Relaxed structures from a DFT study of S at the coincidence interface of Cu(111) with two sheets of graphene

They can include metastable forms and reference structures, such as a clean host or a free molecule. Learned potentials proposed many of the starting structures, and made any amorphous part.

A periodic cell (Cu107S), relaxed in r2SCAN+rVV10:
108
Lattice="10.6787 0 0 0 10.6787 0 0 0 10.6787" pbc="T T T"
Cu 3.533 0.003 0
Cu 1.776 1.786 0.001
Cu 5.32 1.801 0.003
Cu 8.92 1.8 0
Cu 0.002 3.564 0.001
Cu 3.555 3.563 0
Cu 7.122 3.584 0.002
Cu 1.78 5.34 0
Cu 5.332 5.338 0.001
Cu 8.905 5.34 -0.001
Cu 0.003 7.115 0
Cu 3.557 7.115 -0.001
Cu 1.782 8.892 -0.001
Cu 5.318 8.88 0.001
Cu 0.025 10.676 0
S 7.117 10.67 0.001
Cu 1.779 -0.001 1.787
Cu 5.316 0.001 1.806
Cu 0 1.78 1.782
Cu 3.555 1.784 1.783
Cu 7.121 1.8 1.805
Cu 1.776 3.561 1.782
Cu 5.339 3.562 1.783
Cu 8.901 3.563 1.783
Cu 0.001 5.341 1.781
Cu 3.559 5.337 1.782
Cu 7.119 5.341 1.786
Cu 1.781 7.116 1.782
Cu 5.337 7.117 1.782
Cu 8.899 7.117 1.781
Cu 0.004 8.895 1.781
Cu 3.557 8.897 1.783
Cu 7.117 8.879 1.804
Cu 8.919 10.676 1.803
Cu 3.555 0 3.566
Cu 1.778 1.783 3.562
Cu 5.338 1.782 3.564
Cu 8.9 1.78 3.564
Cu 0 3.564 3.561
Cu 3.555 3.563 3.562
Cu 7.12 3.564 3.564
Cu 1.778 5.34 3.56
Cu 5.337 5.34 3.561
Cu 8.9 5.341 3.562
Cu 0.002 7.117 3.562
Cu 3.556 7.115 3.563
Cu 7.119 7.116 3.564
Cu 1.78 8.895 3.562
Cu 5.336 8.894 3.565
Cu 8.9 8.896 3.564
Cu 0.003 10.678 3.564
Cu 7.119 10.676 3.588
Cu 1.779 0 5.339
Cu 5.334 0 5.339
Cu 8.904 -0.001 5.34
Cu 0.001 1.783 5.339
Cu 3.557 1.783 5.339
Cu 7.12 1.786 5.338
Cu 1.779 3.562 5.339
Cu 5.336 3.562 5.339
Cu 8.901 3.561 5.337
Cu 0.001 5.34 5.34
Cu 3.558 5.339 5.339
Cu 7.119 5.34 5.339
Cu 1.779 7.117 5.34
Cu 5.336 7.117 5.341
Cu 8.901 7.116 5.34
Cu 0.001 8.895 5.34
Cu 3.557 8.895 5.34
Cu 7.117 8.892 5.34
Cu 0.003 -0.001 7.113
Cu 3.556 0.001 7.115
Cu 7.118 0.002 7.091
Cu 1.779 1.783 7.117
Cu 5.337 1.783 7.114
Cu 8.901 1.784 7.114
Cu 0.002 3.563 7.116
Cu 3.557 3.561 7.117
Cu 7.118 3.563 7.114
Cu 1.78 5.339 7.118
Cu 5.337 5.337 7.117
Cu 8.9 5.338 7.117
Cu 0.003 7.115 7.117
Cu 3.558 7.115 7.118
Cu 7.117 7.115 7.115
Cu 1.781 8.895 7.117
Cu 5.337 8.898 7.115
Cu 8.9 8.896 7.115
Cu 1.78 0.001 8.892
Cu 5.317 0.004 8.875
Cu 8.921 0 8.873
Cu 0.001 1.781 8.895
Cu 3.555 1.783 8.898
Cu 7.121 1.801 8.875
Cu 1.778 3.562 8.897
Cu 5.338 3.561 8.898
Cu 8.901 3.562 8.897
Cu 0 5.34 8.897
Cu 3.558 5.337 8.898
Cu 7.118 5.337 8.893
Cu 1.782 7.117 8.897
Cu 5.336 7.115 8.896
Cu 8.899 7.116 8.896
Cu 0.004 8.895 8.896
Cu 3.559 8.898 8.897
Cu 7.117 8.88 8.873
Cu 7.116 7.092 10.677
Cu 8.918 8.877 10.676

A periodic cell (Cu108S), relaxed in r2SCAN+rVV10:
109
Lattice="10.6787 0 0 0 10.6787 0 0 0 10.6787" pbc="T T T"
Cu 3.582 1.773 1.789
Cu 1.816 3.59 1.811
Cu 5.311 3.58 1.801
Cu 8.87 3.554 1.778
Cu 0 5.385 1.825
Cu 3.568 5.354 1.796
Cu 7.106 5.354 1.797
Cu 1.795 7.115 1.802
Cu 5.341 7.115 1.794
Cu 8.884 7.114 1.788
Cu 10.676 8.841 1.829
Cu 3.57 8.877 1.795
Cu 7.11 8.876 1.795
Cu 1.815 10.638 1.811
Cu 5.316 10.649 1.799
Cu 8.875 10.677 1.774
Cu 6.998 1.776 1.92
Cu 0.095 1.777 2.07
Cu 1.85 1.775 3.627
Cu 5.295 1.774 3.601
Cu 8.87 1.775 3.599
Cu 0.001 3.603 3.606
Cu 3.568 3.577 3.572
Cu 7.106 3.576 3.576
Cu 5.339 5.35 3.568
Cu 8.886 5.338 3.559
Cu 1.789 5.354 3.572
Cu 3.567 7.117 3.568
Cu 7.117 7.115 3.566
Cu 10.672 7.114 3.58
Cu 1.788 8.877 3.573
Cu 5.342 8.881 3.568
Cu 8.886 8.891 3.56
Cu 10.677 10.627 3.607
Cu 3.571 10.65 3.573
Cu 7.109 10.653 3.574
Cu 0.005 1.775 5.334
Cu 3.577 1.774 5.333
Cu 7.094 1.775 5.334
Cu 1.795 3.583 5.331
Cu 5.339 3.575 5.334
Cu 8.885 3.568 5.333
Cu 7.116 5.348 5.333
Cu 3.567 5.351 5.333
Cu 10.672 5.358 5.331
Cu 1.785 7.116 5.334
Cu 5.343 7.115 5.334
Cu 8.888 7.115 5.334
Cu 3.569 8.88 5.335
Cu 7.117 8.882 5.335
Cu 10.672 8.87 5.334
Cu 1.794 10.646 5.333
Cu 5.342 10.654 5.336
Cu 8.884 10.661 5.336
Cu 1.851 1.775 7.036
Cu 5.297 1.776 7.068
Cu 8.868 1.777 7.069
Cu 0.001 3.607 7.057
Cu 3.568 3.576 7.095
Cu 7.107 3.578 7.093
Cu 5.34 5.348 7.1
Cu 8.888 5.339 7.108
Cu 1.79 5.353 7.094
Cu 3.568 7.115 7.1
Cu 7.118 7.113 7.102
Cu 10.672 7.111 7.088
Cu 1.791 8.877 7.096
Cu 5.343 8.88 7.101
Cu 8.887 8.889 7.109
Cu 10.677 10.626 7.06
Cu 3.57 10.653 7.095
Cu 7.111 10.654 7.097
Cu 0.098 1.781 8.59
Cu 7.002 1.779 8.748
Cu 0.001 5.383 8.846
Cu 0 8.839 8.839
Cu 3.581 1.775 8.879
Cu 1.814 3.589 8.857
Cu 5.313 3.58 8.868
Cu 8.875 3.557 8.891
Cu 3.568 5.352 8.871
Cu 7.108 5.353 8.873
Cu 1.795 7.113 8.865
Cu 5.341 7.114 8.874
Cu 8.885 7.111 8.881
Cu 3.572 8.877 8.871
Cu 7.11 8.874 8.874
Cu 1.815 10.639 8.857
Cu 5.318 10.65 8.868
Cu 8.877 10.675 8.893
Cu 1.896 1.773 10.675
Cu 5.389 1.776 10.672
Cu 8.257 1.784 10.675
S 10.321 1.759 10.668
Cu 3.58 3.568 10.674
Cu 6.995 3.703 10.674
Cu 0.094 3.844 10.677
Cu 1.849 5.407 10.674
Cu 5.293 5.381 10.673
Cu 8.87 5.376 10.676
Cu 0.006 7.116 10.673
Cu 3.577 7.114 10.673
Cu 7.094 7.112 10.673
Cu 1.855 8.817 10.671
Cu 5.298 8.849 10.672
Cu 8.866 8.848 10.673
Cu 0.1 10.361 10.674
Cu 7.002 10.533 10.672
Cu 3.582 10.659 10.673

A periodic cell (C52Cu83S), relaxed in r2SCAN+rVV10 with the first 38 atoms held:
136
Lattice="7.5521 4.3602 0 -7.5521 4.3602 0 0 0 22.0995" pbc="T T T"
C -0.976 0.972 15.995
C 1.734 1.643 15.992
C 3.09 1.979 15.993
C -0.589 2.314 15.988
C 0.766 2.649 15.987
C -2.912 2.985 15.992
C -1.557 3.321 15.987
C 3.477 3.32 15.992
C -5.236 3.655 15.992
C 4.833 3.656 15.995
C -3.881 3.991 15.993
C 1.154 3.991 15.98
C 2.509 4.326 15.987
C -6.204 4.662 15.993
C -1.17 4.662 15.98
C 0.186 4.997 15.978
C 5.22 4.997 15.995
C -3.493 5.333 15.992
C -2.138 5.668 15.987
C 2.897 5.668 15.988
C 4.252 6.003 15.995
C 0.573 6.339 15.98
C 1.929 6.674 15.987
C -1.75 7.01 15.988
C -0.395 7.345 15.987
C -0.008 8.686 15.992
Cu -1.072 1.363 19.25
Cu 5.219 3.543 19.25
Cu 3.962 5.725 19.25
Cu 1.446 1.365 19.251
Cu -4.851 3.544 19.251
Cu -2.331 3.541 19.253
Cu 0.188 3.544 19.256
Cu 2.705 3.545 19.253
Cu -3.59 5.722 19.251
Cu -1.074 5.722 19.256
Cu 1.443 5.726 19.256
Cu 0.183 7.905 19.253
Cu -2.327 2.092 1.228
Cu 0.19 2.092 1.23
Cu 2.707 2.089 1.23
Cu -6.107 4.271 1.231
Cu -3.589 4.271 1.232
Cu -1.069 4.271 1.231
Cu 1.447 4.27 1.231
Cu 3.964 4.269 1.228
Cu 6.481 4.27 1.23
Cu -2.33 6.449 1.231
Cu 0.187 6.453 1.231
Cu 2.704 6.451 1.229
Cu -1.068 1.364 3.281
Cu 1.449 1.366 3.279
Cu -4.847 3.545 3.284
Cu -2.328 3.545 3.282
Cu 0.189 3.543 3.285
Cu 2.706 3.544 3.283
Cu 5.225 3.542 3.283
Cu -3.585 5.726 3.287
Cu -1.067 5.723 3.28
Cu 1.447 5.723 3.283
Cu 3.965 5.724 3.273
Cu 0.192 7.904 3.286
Cu 0.196 0.633 5.335
Cu -3.589 2.817 5.326
Cu -1.074 2.813 5.337
Cu 1.44 2.811 5.337
Cu 3.963 2.822 5.341
Cu -4.846 5.002 5.336
Cu -2.328 5.003 5.336
Cu 0.179 4.991 5.337
Cu 2.702 4.994 5.328
Cu 5.225 4.995 5.325
Cu -1.065 7.173 5.335
Cu 1.451 7.171 5.341
Cu -2.333 2.087 7.364
Cu 0.176 2.079 7.386
Cu 2.701 2.105 7.388
Cu -6.09 4.26 7.383
Cu -3.588 4.278 7.369
Cu -1.086 4.261 7.387
Cu 1.435 4.261 7.37
Cu 3.966 4.28 7.372
Cu 6.491 4.263 7.366
Cu 0.2 6.435 7.388
Cu 2.715 6.445 7.373
Cu -2.329 6.464 7.384
Cu -1.064 1.359 9.418
Cu 1.444 1.363 9.421
Cu -2.33 3.547 9.423
Cu 0.182 3.538 9.403
Cu 2.695 3.526 9.437
Cu 5.234 3.526 9.423
Cu -4.855 3.554 9.426
Cu -3.589 5.715 9.403
Cu -1.069 5.718 9.422
Cu 1.432 5.717 9.436
Cu 0.186 7.902 9.399
S 3.908 5.67 9.562
C 0.007 0.085 12.699
C 0.395 1.426 12.694
C 1.75 1.762 12.687
C -1.929 2.097 12.711
C -0.573 2.433 12.694
C -4.253 2.768 12.715
C -2.897 3.104 12.703
C 2.138 3.104 12.694
C 3.493 3.441 12.713
C -5.221 3.774 12.695
C -0.186 3.774 12.684
C 1.169 4.11 12.692
C 6.204 4.11 12.712
C -2.51 4.445 12.687
C -1.154 4.781 12.683
C 3.88 4.781 12.738
C -4.833 5.116 12.688
C 5.236 5.116 12.73
C -3.478 5.452 12.687
C 1.557 5.452 12.703
C 2.912 5.787 12.731
C -0.767 6.122 12.685
C 0.588 6.458 12.692
C -3.091 6.794 12.698
C -1.736 7.129 12.699
C 0.975 7.799 12.694
Cu 0.184 0.637 21.283
Cu -3.592 2.815 21.284
Cu -1.072 2.816 21.284
Cu 1.446 2.816 21.285
Cu 3.962 2.814 21.283
Cu -4.851 4.995 21.283
Cu -2.333 4.994 21.285
Cu 0.186 4.997 21.287
Cu 2.703 4.997 21.284
Cu 5.219 4.997 21.283
Cu -1.075 7.176 21.284
Cu 1.442 7.178 21.284

A periodic cell (C52Cu83S), relaxed in r2SCAN+rVV10 with the first 38 atoms held:
136
Lattice="7.5521 4.3602 0 -7.5521 4.3602 0 0 0 22.0995" pbc="T T T"
C -0.976 0.972 15.995
C 1.734 1.643 15.992
C 3.09 1.979 15.993
C -0.589 2.314 15.988
C 0.766 2.649 15.987
C -2.912 2.985 15.992
C -1.557 3.321 15.987
C 3.477 3.32 15.992
C -5.236 3.655 15.992
C 4.833 3.656 15.995
C -3.881 3.991 15.993
C 1.154 3.991 15.98
C 2.509 4.326 15.987
C -6.204 4.662 15.993
C -1.17 4.662 15.98
C 0.186 4.997 15.978
C 5.22 4.997 15.995
C -3.493 5.333 15.992
C -2.138 5.668 15.987
C 2.897 5.668 15.988
C 4.252 6.003 15.995
C 0.573 6.339 15.98
C 1.929 6.674 15.987
C -1.75 7.01 15.988
C -0.395 7.345 15.987
C -0.008 8.686 15.992
Cu -1.072 1.363 19.25
Cu 5.219 3.543 19.25
Cu 3.962 5.725 19.25
Cu 1.446 1.365 19.251
Cu -4.851 3.544 19.251
Cu -2.331 3.541 19.253
Cu 0.188 3.544 19.256
Cu 2.705 3.545 19.253
Cu -3.59 5.722 19.251
Cu -1.074 5.722 19.256
Cu 1.443 5.726 19.256
Cu 0.183 7.905 19.253
Cu -2.327 2.094 1.23
Cu 0.192 2.095 1.231
Cu 2.712 2.095 1.23
Cu -6.099 4.276 1.229
Cu -3.582 4.275 1.23
Cu -1.065 4.273 1.232
Cu 1.451 4.273 1.232
Cu 3.968 4.276 1.23
Cu 6.485 4.275 1.229
Cu -2.325 6.454 1.232
Cu 0.192 6.454 1.231
Cu 2.709 6.454 1.231
Cu -1.063 1.372 3.283
Cu 1.456 1.371 3.281
Cu -4.838 3.55 3.281
Cu 2.716 3.549 3.28
Cu 5.23 3.549 3.283
Cu -2.321 3.551 3.28
Cu 0.197 3.552 3.287
Cu -3.582 5.728 3.287
Cu -1.064 5.729 3.284
Cu 1.456 5.729 3.284
Cu 3.974 5.729 3.285
Cu 0.196 7.91 3.274
Cu 0.197 0.647 5.325
Cu -3.573 2.821 5.335
Cu -1.061 2.831 5.336
Cu 1.457 2.831 5.337
Cu 3.965 2.818 5.337
Cu -4.844 5 5.341
Cu -2.328 4.998 5.338
Cu 0.198 5.009 5.342
Cu 2.72 5 5.336
Cu 5.236 5.002 5.338
Cu -1.063 7.182 5.329
Cu 1.457 7.182 5.327
Cu -2.303 2.094 7.383
Cu 0.2 2.111 7.368
Cu 2.702 2.09 7.389
Cu -6.105 4.273 7.369
Cu -3.591 4.268 7.388
Cu -1.061 4.297 7.388
Cu 1.462 4.294 7.387
Cu 3.99 4.266 7.384
Cu 6.499 4.276 7.367
Cu -2.326 6.452 7.372
Cu 0.199 6.467 7.374
Cu 2.726 6.452 7.367
Cu -1.062 1.387 9.42
Cu 1.466 1.385 9.435
Cu -4.822 3.549 9.432
Cu 2.722 3.548 9.421
Cu -2.32 3.554 9.42
Cu 0.202 3.553 9.403
Cu 5.23 3.55 9.424
Cu -3.57 5.733 9.405
Cu -1.063 5.724 9.433
Cu 1.47 5.72 9.429
Cu 3.978 5.73 9.397
S 0.244 7.929 9.563
C 0.356 1.352 12.715
C 1.711 1.689 12.693
C -1.967 2.024 12.704
C -0.612 2.359 12.702
C -4.291 2.695 12.7
C -2.935 3.031 12.693
C 2.099 3.03 12.684
C 3.454 3.366 12.689
C -5.26 3.701 12.71
C -0.224 3.701 12.687
C 1.131 4.037 12.686
C 6.166 4.037 12.721
C -2.548 4.372 12.684
C 7.521 4.371 12.738
C -1.192 4.707 12.684
C 3.842 4.708 12.697
C -4.872 5.043 12.692
C 5.198 5.043 12.709
C -3.516 5.378 12.681
C 1.518 5.379 12.694
C 2.874 5.714 12.698
C -0.805 6.049 12.695
C 0.55 6.385 12.714
C -3.13 6.72 12.686
C -1.774 7.056 12.7
C 0.937 7.726 12.734
Cu 0.187 0.638 21.284
Cu -3.591 2.818 21.283
Cu -1.072 2.817 21.284
Cu 1.447 2.817 21.285
Cu 3.965 2.818 21.283
Cu -4.846 4.999 21.283
Cu -2.33 4.998 21.285
Cu 0.187 4.997 21.286
Cu 2.704 4.998 21.284
Cu 5.221 4.999 21.281
Cu -1.072 7.179 21.285
Cu 1.444 7.18 21.286

A periodic cell (C52Cu83S), relaxed in r2SCAN+rVV10 with the first 38 atoms held:
136
Lattice="7.5521 4.3602 0 -7.5521 4.3602 0 0 0 22.0995" pbc="T T T"
C -0.976 0.972 15.995
C 1.734 1.643 15.992
C 3.09 1.979 15.993
C -0.589 2.314 15.988
C 0.766 2.649 15.987
C -2.912 2.985 15.992
C -1.557 3.321 15.987
C 3.477 3.32 15.992
C -5.236 3.655 15.992
C 4.833 3.656 15.995
C -3.881 3.991 15.993
C 1.154 3.991 15.98
C 2.509 4.326 15.987
C -6.204 4.662 15.993
C -1.17 4.662 15.98
C 0.186 4.997 15.978
C 5.22 4.997 15.995
C -3.493 5.333 15.992
C -2.138 5.668 15.987
C 2.897 5.668 15.988
C 4.252 6.003 15.995
C 0.573 6.339 15.98
C 1.929 6.674 15.987
C -1.75 7.01 15.988
C -0.395 7.345 15.987
C -0.008 8.686 15.992
Cu -1.072 1.363 19.25
Cu 5.219 3.543 19.25
Cu 3.962 5.725 19.25
Cu 1.446 1.365 19.251
Cu -4.851 3.544 19.251
Cu -2.331 3.541 19.253
Cu 0.188 3.544 19.256
Cu 2.705 3.545 19.253
Cu -3.59 5.722 19.251
Cu -1.074 5.722 19.256
Cu 1.443 5.726 19.256
Cu 0.183 7.905 19.253
Cu -2.328 2.092 1.231
Cu 0.19 2.092 1.23
Cu 2.708 2.092 1.232
Cu -6.104 4.273 1.231
Cu -3.587 4.274 1.231
Cu -1.07 4.273 1.231
Cu 1.451 4.274 1.23
Cu 3.968 4.274 1.23
Cu 6.484 4.272 1.23
Cu -2.328 6.453 1.231
Cu 0.189 6.454 1.232
Cu 2.709 6.454 1.231
Cu -1.068 1.367 3.283
Cu 1.452 1.366 3.284
Cu -4.841 3.547 3.28
Cu -2.326 3.546 3.284
Cu 0.193 3.548 3.275
Cu 2.712 3.547 3.282
Cu 5.227 3.549 3.279
Cu -3.581 5.727 3.287
Cu -1.067 5.729 3.284
Cu 1.451 5.729 3.283
Cu 3.966 5.726 3.286
Cu 0.193 7.91 3.286
Cu 0.192 0.646 5.339
Cu -3.593 2.816 5.337
Cu -1.069 2.82 5.328
Cu 1.453 2.82 5.327
Cu 3.975 2.817 5.336
Cu -4.837 4.998 5.337
Cu -2.32 4.997 5.342
Cu 0.192 5.003 5.328
Cu 2.703 4.998 5.341
Cu 5.219 4.996 5.335
Cu -1.067 7.187 5.336
Cu 1.451 7.189 5.337
Cu -2.335 2.089 7.368
Cu 0.194 2.103 7.37
Cu 2.721 2.088 7.37
Cu -6.098 4.294 7.387
Cu -3.57 4.263 7.388
Cu -1.057 4.27 7.375
Cu 1.444 4.269 7.372
Cu 3.955 4.265 7.385
Cu 6.484 4.293 7.384
Cu -2.308 6.448 7.386
Cu 2.693 6.449 7.388
Cu 0.193 6.468 7.37
Cu -1.075 1.362 9.423
Cu 1.459 1.365 9.43
Cu -4.844 3.547 9.423
Cu -2.34 3.547 9.432
Cu 2.727 3.545 9.427
Cu 5.23 3.551 9.417
Cu -3.583 5.729 9.404
Cu -1.069 5.744 9.431
Cu 1.455 5.737 9.433
Cu 3.967 5.728 9.399
Cu 0.194 7.913 9.402
S 0.184 3.57 9.563
C 0.387 1.3 12.708
C 1.743 1.635 12.699
C -1.936 1.97 12.72
C -0.581 2.306 12.732
C -4.26 2.641 12.697
C -2.904 2.977 12.707
C 2.13 2.978 12.715
C 3.485 3.313 12.708
C -5.228 3.647 12.688
C -0.193 3.647 12.742
C 1.161 3.983 12.734
C 6.196 3.982 12.708
C -2.517 4.318 12.704
C -1.161 4.653 12.722
C 3.873 4.654 12.713
C -4.841 4.989 12.688
C 5.229 4.989 12.715
C -3.486 5.325 12.693
C 1.549 5.324 12.711
C 2.905 5.66 12.706
C -0.775 5.995 12.704
C 0.581 6.33 12.7
C -3.099 6.666 12.701
C -1.744 7.001 12.702
C 0.968 7.672 12.69
C 0 8.678 12.699
Cu 0.186 0.637 21.283
Cu -3.59 2.818 21.283
Cu -1.073 2.817 21.285
Cu 1.445 2.817 21.286
Cu 3.962 2.817 21.284
Cu -4.85 4.997 21.283
Cu -2.333 4.997 21.285
Cu 0.186 4.996 21.288
Cu 2.705 4.998 21.284
Cu 5.221 4.998 21.282
Cu -1.074 7.177 21.284
Cu 1.444 7.177 21.285

A periodic cell (C52Cu83S), relaxed in r2SCAN+rVV10 with the first 38 atoms held:
136
Lattice="7.5521 4.3602 0 -7.5521 4.3602 0 0 0 22.0995" pbc="T T T"
C -0.976 0.972 15.995
C 1.734 1.643 15.992
C 3.09 1.979 15.993
C -0.589 2.314 15.988
C 0.766 2.649 15.987
C -2.912 2.985 15.992
C -1.557 3.321 15.987
C 3.477 3.32 15.992
C -5.236 3.655 15.992
C 4.833 3.656 15.995
C -3.881 3.991 15.993
C 1.154 3.991 15.98
C 2.509 4.326 15.987
C -6.204 4.662 15.993
C -1.17 4.662 15.98
C 0.186 4.997 15.978
C 5.22 4.997 15.995
C -3.493 5.333 15.992
C -2.138 5.668 15.987
C 2.897 5.668 15.988
C 4.252 6.003 15.995
C 0.573 6.339 15.98
C 1.929 6.674 15.987
C -1.75 7.01 15.988
C -0.395 7.345 15.987
C -0.008 8.686 15.992
Cu -1.072 1.363 19.25
Cu 5.219 3.543 19.25
Cu 3.962 5.725 19.25
Cu 1.446 1.365 19.251
Cu -4.851 3.544 19.251
Cu -2.331 3.541 19.253
Cu 0.188 3.544 19.256
Cu 2.705 3.545 19.253
Cu -3.59 5.722 19.251
Cu -1.074 5.722 19.256
Cu 1.443 5.726 19.256
Cu 0.183 7.905 19.253
Cu -2.327 2.09 1.23
Cu 0.19 2.092 1.23
Cu 2.708 2.092 1.231
Cu -6.104 4.273 1.229
Cu -3.583 4.272 1.228
Cu -1.066 4.272 1.231
Cu 1.451 4.27 1.231
Cu 3.967 4.27 1.23
Cu 6.484 4.274 1.229
Cu -2.324 6.452 1.23
Cu 0.19 6.452 1.232
Cu 2.708 6.45 1.229
Cu -1.063 1.365 3.285
Cu 1.452 1.367 3.283
Cu -4.842 3.546 3.273
Cu -2.323 3.545 3.28
Cu 0.194 3.547 3.279
Cu 2.712 3.548 3.286
Cu 5.23 3.545 3.278
Cu -3.582 5.727 3.28
Cu -1.067 5.724 3.286
Cu 1.451 5.726 3.283
Cu 3.97 5.724 3.282
Cu 0.193 7.905 3.283
Cu 0.199 0.635 5.339
Cu -3.581 2.816 5.324
Cu -1.058 2.815 5.334
Cu 1.453 2.825 5.336
Cu 3.971 2.825 5.334
Cu -4.841 5 5.325
Cu -2.329 4.994 5.338
Cu 0.186 4.993 5.337
Cu 2.71 5.004 5.34
Cu 5.234 4.995 5.333
Cu -1.073 7.173 5.336
Cu 1.45 7.177 5.328
Cu -2.314 2.086 7.364
Cu 0.211 2.086 7.383
Cu 2.712 2.102 7.367
Cu -6.089 4.268 7.371
Cu -3.588 4.268 7.366
Cu -1.078 4.261 7.387
Cu 1.45 4.29 7.388
Cu 3.973 4.287 7.38
Cu 6.502 4.26 7.383
Cu -2.338 6.443 7.385
Cu 0.184 6.445 7.37
Cu 2.712 6.462 7.372
Cu -1.066 1.368 9.395
Cu 1.449 1.379 9.427
Cu -2.319 3.542 9.425
Cu 0.192 3.547 9.421
Cu 2.714 3.541 9.4
Cu 5.234 3.541 9.415
Cu -3.575 5.733 9.427
Cu -1.063 5.723 9.402
Cu 1.447 5.715 9.436
Cu 3.98 5.708 9.418
Cu 0.182 7.906 9.429
S -4.862 3.535 9.563
C 0.38 1.343 12.707
C 1.735 1.678 12.708
C -1.944 2.014 12.713
C -0.588 2.349 12.7
C -4.268 2.685 12.741
C -2.912 3.02 12.72
C 2.123 3.02 12.699
C 3.478 3.356 12.705
C -5.236 3.691 12.745
C -0.201 3.691 12.689
C 1.155 4.026 12.691
C 6.189 4.026 12.71
C -2.525 4.362 12.702
C 7.545 4.361 12.714
C -1.169 4.697 12.689
C 3.866 4.698 12.713
C -4.849 5.032 12.728
C 5.221 5.032 12.717
C -3.494 5.368 12.707
C 1.542 5.368 12.699
C 2.898 5.705 12.72
C -0.783 6.039 12.693
C 0.573 6.375 12.704
C -3.106 6.71 12.702
C -1.751 7.045 12.703
C 0.961 7.716 12.726
Cu 0.185 0.638 21.282
Cu -3.591 2.817 21.284
Cu -1.073 2.817 21.284
Cu 1.445 2.816 21.284
Cu 3.963 2.815 21.283
Cu -4.848 4.996 21.284
Cu -2.33 4.996 21.284
Cu 0.187 4.997 21.286
Cu 2.704 4.995 21.284
Cu 5.22 4.996 21.281
Cu -1.072 7.178 21.284
Cu 1.445 7.178 21.285

A periodic cell (C52Cu84S), relaxed in r2SCAN+rVV10 with the first 38 atoms held:
137
Lattice="7.5521 4.3602 0 -7.5521 4.3602 0 0 0 22.0995" pbc="T T T"
C -0.976 0.972 15.995
C 1.734 1.643 15.992
C 3.09 1.979 15.993
C -0.589 2.314 15.988
C 0.766 2.649 15.987
C -2.912 2.985 15.992
C -1.557 3.321 15.987
C 3.477 3.32 15.992
C -5.236 3.655 15.992
C 4.833 3.656 15.995
C -3.881 3.991 15.993
C 1.154 3.991 15.98
C 2.509 4.326 15.987
C -6.204 4.662 15.993
C -1.17 4.662 15.98
C 0.186 4.997 15.978
C 5.22 4.997 15.995
C -3.493 5.333 15.992
C -2.138 5.668 15.987
C 2.897 5.668 15.988
C 4.252 6.003 15.995
C 0.573 6.339 15.98
C 1.929 6.674 15.987
C -1.75 7.01 15.988
C -0.395 7.345 15.987
C -0.008 8.686 15.992
Cu -1.072 1.363 19.25
Cu 5.219 3.543 19.25
Cu 3.962 5.725 19.25
Cu 1.446 1.365 19.251
Cu -4.851 3.544 19.251
Cu -2.331 3.541 19.253
Cu 0.188 3.544 19.256
Cu 2.705 3.545 19.253
Cu -3.59 5.722 19.251
Cu -1.074 5.722 19.256
Cu 1.443 5.726 19.256
Cu 0.183 7.905 19.253
Cu -2.326 2.093 1.186
Cu 0.19 2.088 1.187
Cu 2.706 2.093 1.188
Cu -6.104 4.273 1.187
Cu -3.586 4.275 1.187
Cu -1.069 4.273 1.179
Cu 1.448 4.273 1.177
Cu 3.965 4.274 1.186
Cu 6.482 4.272 1.187
Cu -2.333 6.456 1.187
Cu 0.188 6.453 1.177
Cu 2.711 6.456 1.184
Cu -1.072 1.36 3.223
Cu 1.45 1.358 3.223
Cu -2.322 3.549 3.21
Cu 0.189 3.541 3.202
Cu 2.7 3.549 3.209
Cu -4.841 3.55 3.222
Cu 5.217 3.553 3.222
Cu -3.593 5.727 3.224
Cu -1.074 5.729 3.202
Cu 1.451 5.729 3.2
Cu 3.971 5.729 3.221
Cu 0.188 7.9 3.209
Cu 0.187 0.611 5.249
Cu -3.565 2.833 5.247
Cu -1.065 2.811 5.235
Cu 1.439 2.811 5.234
Cu 3.938 2.832 5.248
Cu -2.334 5.007 5.236
Cu 0.187 4.999 5.21
Cu 2.707 5.007 5.233
Cu -1.082 7.177 5.233
Cu 1.453 7.178 5.234
Cu -4.848 4.998 5.287
Cu 5.221 4.999 5.284
Cu 0.189 2.032 7.241
Cu -1.063 4.276 7.235
Cu 1.442 4.276 7.233
Cu 0.188 6.447 7.232
Cu -2.384 6.484 7.239
Cu 2.764 6.488 7.234
Cu -2.288 2.108 7.301
Cu 2.667 2.107 7.306
Cu -6.098 4.233 7.307
Cu 6.475 4.232 7.301
Cu -3.555 4.301 7.305
Cu 3.933 4.3 7.303
Cu 0.188 3.348 9.191
Cu -1.245 5.825 9.187
Cu 1.629 5.831 9.178
Cu -1.069 1.293 9.327
Cu 1.449 1.294 9.336
Cu -4.781 3.586 9.335
Cu -2.31 3.556 9.332
Cu 2.688 3.56 9.334
Cu 5.162 3.584 9.328
Cu -3.651 5.764 9.335
Cu 4.033 5.763 9.327
Cu 0.19 7.883 9.334
S 0.2 5.012 10.504
C -4.885 5.026 12.742
C 0.343 1.337 12.788
C 1.698 1.673 12.78
C -1.979 2.008 12.79
C -4.305 2.678 12.791
C -2.948 3.013 12.79
C 3.441 3.35 12.791
C -5.274 3.683 12.78
C 6.152 4.018 12.787
C -2.558 4.355 12.842
C 7.508 4.354 12.788
C 3.828 4.691 12.793
C 5.184 5.026 12.756
C -3.528 5.361 12.776
C -3.142 6.702 12.785
C -1.785 7.036 12.848
C 0.923 7.706 12.846
C -0.624 2.345 12.853
C 2.084 3.015 12.851
C 2.858 5.696 12.859
C -0.239 3.679 12.998
C 1.121 4.016 13.003
C -1.21 4.689 12.992
C 1.51 5.362 13.004
C -0.822 6.035 12.992
C 0.538 6.372 12.997
Cu 0.185 0.635 21.258
Cu -3.59 2.818 21.258
Cu -1.072 2.815 21.26
Cu 1.444 2.815 21.261
Cu 3.959 2.817 21.258
Cu -4.849 4.997 21.262
Cu -2.333 4.998 21.261
Cu 0.185 4.997 21.257
Cu 2.704 4.999 21.26
Cu 5.22 4.997 21.26
Cu -1.077 7.178 21.26
Cu 1.445 7.178 21.261
